Relaxed structures from a DFT study of a regular Ge-Ge bond near the interface of nitrided GeO2 on Ge(001)

They can include metastable forms and reference structures, such as a clean host or a free molecule. Learned potentials proposed many of the starting structures, and made any amorphous part.

A reaction's end (FGe125H5N8O56), relaxed in HSE06:
195
Lattice="11.3532 0 0 0 11.3532 0 0.4159 -0.037 28.0251" pbc="T T T"
O 5.574 0.145 0.192
O 5.655 5.467 0.229
O 0.123 6.23 0.23
Ge 6.962 6.56 0.744
Ge 1.172 0.951 0.814
Ge 4.553 10.133 0.754
Ge 10.648 10.6 0.934
Ge 4.455 4.414 1.005
Ge 9.813 4.076 1.102
Ge 1.488 7.112 1.057
Ge 7.474 1.706 1.193
H 8.649 2.854 1.557
Ge 5.898 8.49 2.017
Ge 0.22 2.776 2.183
Ge 2.944 11.308 2.225
Ge 8.824 0.045 2.338
Ge 0.151 8.719 2.274
Ge 5.754 2.877 2.415
Ge 2.947 5.701 2.389
Ge 8.555 5.69 2.399
Ge 4.449 7.193 3.634
Ge 10.071 7.192 3.635
Ge 7.305 9.88 3.559
Ge 4.335 1.376 3.693
Ge 1.553 4.204 3.695
Ge 10.137 1.508 3.771
Ge 7.19 4.278 3.842
Ge 1.617 9.949 3.777
Ge 0.124 5.69 5.039
Ge 5.851 11.303 5.012
Ge 0.188 0.048 5.144
Ge 2.96 2.812 5.139
Ge 5.789 5.763 5.144
Ge 3.041 8.527 5.135
Ge 8.663 8.543 5.107
Ge 8.673 2.871 5.177
Ge 7.245 1.38 6.49
Ge 4.382 4.279 6.515
Ge 10.091 4.312 6.543
Ge 1.585 7.067 6.483
Ge 7.244 7.145 6.547
Ge 4.455 9.947 6.529
Ge 10.101 9.963 6.518
Ge 1.566 1.432 6.596
Ge 3.017 -0.005 7.94
Ge 8.673 0.009 7.943
Ge 5.825 2.833 7.884
Ge 8.671 5.721 7.938
Ge 0.173 8.506 7.892
Ge 0.139 2.872 7.971
Ge 2.974 5.671 7.956
Ge 5.833 8.536 7.981
Ge 4.42 1.426 9.332
Ge 7.238 4.272 9.297
Ge 10.11 7.122 9.341
Ge 1.604 9.895 9.335
Ge 10.068 1.444 9.389
Ge 1.57 4.26 9.389
Ge 4.401 7.094 9.387
Ge 7.271 9.95 9.37
Ge 5.837 0.021 10.745
Ge 0.173 11.312 10.725
Ge 3.003 2.815 10.762
Ge 8.621 2.905 10.765
Ge 0.16 5.709 10.767
Ge 5.843 5.652 10.765
Ge 2.991 8.507 10.83
Ge 8.689 8.519 10.761
Ge 1.605 1.344 12.147
Ge 7.178 1.49 12.162
Ge 4.428 4.216 12.179
Ge 10.05 4.343 12.17
Ge 7.279 7.087 12.169
Ge 4.473 9.946 12.197
Ge 10.121 9.909 12.175
Ge 1.56 7.069 12.251
Ge 8.663 0.069 13.433
Ge 11.457 2.795 13.408
Ge 3.068 -0.008 13.63
Ge 3.028 5.6 13.594
Ge 5.897 8.499 13.6
Ge 5.752 2.809 13.704
Ge 8.676 5.764 13.685
Ge 11.46 8.466 13.678
Ge 1.514 4.097 14.844
Ge 10.04 1.456 14.863
Ge 7.343 10.035 14.903
Ge 7.27 4.237 14.999
Ge 4.467 7.05 14.981
Ge 1.637 9.892 14.97
Ge 4.361 1.374 15.246
Ge 9.973 7.211 15.28
Ge 11.552 0.072 16.148
Ge 0.332 5.705 16.208
Ge 2.761 8.142 16.317
Ge 8.713 2.855 16.35
Ge 6.012 5.787 16.397
Ge 2.495 2.54 16.505
O 1.667 6.793 16.507
Ge 9.034 9.258 16.505
Ge 5.956 11.27 16.487
O 7.225 7.002 16.91
N 1.214 1.308 17.178
H 9.643 3.701 17.214
N 10.453 10.283 17.159
O 4.966 10.147 17.443
O 11.527 4.774 17.729
Ge 7.216 1.577 17.776
O 5.326 5.244 17.931
O 5.691 2.481 18.01
N 2.926 3.593 18.009
O 3.173 8.226 18.022
N 8.079 9.365 18.115
Ge 7.317 7.757 18.504
Ge 4.668 3.765 18.581
Ge 4.537 9.014 18.705
Ge 1.553 0.623 18.819
Ge 1.513 4.442 18.826
Ge 11.091 9.611 18.763
O 1.365 10.235 18.755
O 11.2 7.878 18.895
O 3.211 0.918 19.244
O 5.725 7.84 19.16
N 8.156 1.103 19.325
O 8.345 6.799 19.488
Ge 8.414 10.599 19.493
O 1.853 5.965 19.59
O 8.57 3.995 19.819
O 10.035 10.208 20.03
O 0.466 0.918 20.139
O 0.828 3.573 20.159
Ge 0.481 6.872 20.187
O 4.138 9.708 20.238
O 4.815 3.771 20.323
Ge 3.911 0.014 20.571
Ge 8.443 2.422 20.626
Ge 8.858 5.564 20.569
O 7.231 10.037 20.624
O 5.391 0.876 20.816
O 10.555 5.869 20.841
Ge 11.613 2.298 21.161
Ge 5.388 2.523 21.412
O 1.176 7.836 21.447
O 9.915 2.314 21.58
O 7.096 2.672 21.759
O 2.886 0.107 21.96
O 7.983 5.62 22.081
Ge 7.295 9.879 22.359
O 1.239 2.283 22.618
O 8.224 8.406 22.59
O 4.197 2.573 22.706
H 5.897 9.917 22.925
Ge 2.788 1.539 22.953
O 5.755 7.288 23.028
O 8.292 11.176 22.999
Ge 7.474 6.935 23.117
Ge 1.536 7.447 23.098
O 1.618 5.683 23.35
O 3.104 8.086 23.532
O 11.594 8.314 23.893
Ge 4.51 7.307 24.235
H 8.133 3.812 24.487
O 2.942 0.924 24.562
O 4.194 5.626 24.593
Ge 8.579 -0.033 24.718
Ge 2.53 5.156 24.777
O 7.787 6.625 24.766
O 9.303 1.493 25.017
Ge 11.091 9.364 25.183
O 9.411 9.838 25.205
O 0.478 10.954 25.178
O 2.591 3.49 25.29
N 8.382 3.97 25.453
O 6.969 11.264 25.483
O 10.438 6.007 25.575
O 4.914 8.15 25.721
Ge 2.043 0.041 25.767
Ge 8.733 5.667 25.89
O 1.877 6.261 25.95
O 5.014 1.895 26.13
O 2.704 9.821 26.078
Ge 9.143 2.618 26.428
Ge 3.439 2.559 26.555
Ge 11.66 6.678 26.571
O 11.448 8.421 26.625
Ge 6.39 0.994 26.724
Ge 3.907 8.906 26.947
N 2.275 1.232 27.128
F 10.466 1.699 27.294
O 8.382 6.629 27.338
N 7.745 1.943 27.437
O 9.793 4.073 27.456
H 10.433 10.233 27.625
O 3.72 3.674 27.875
O 3.096 7.705 27.946
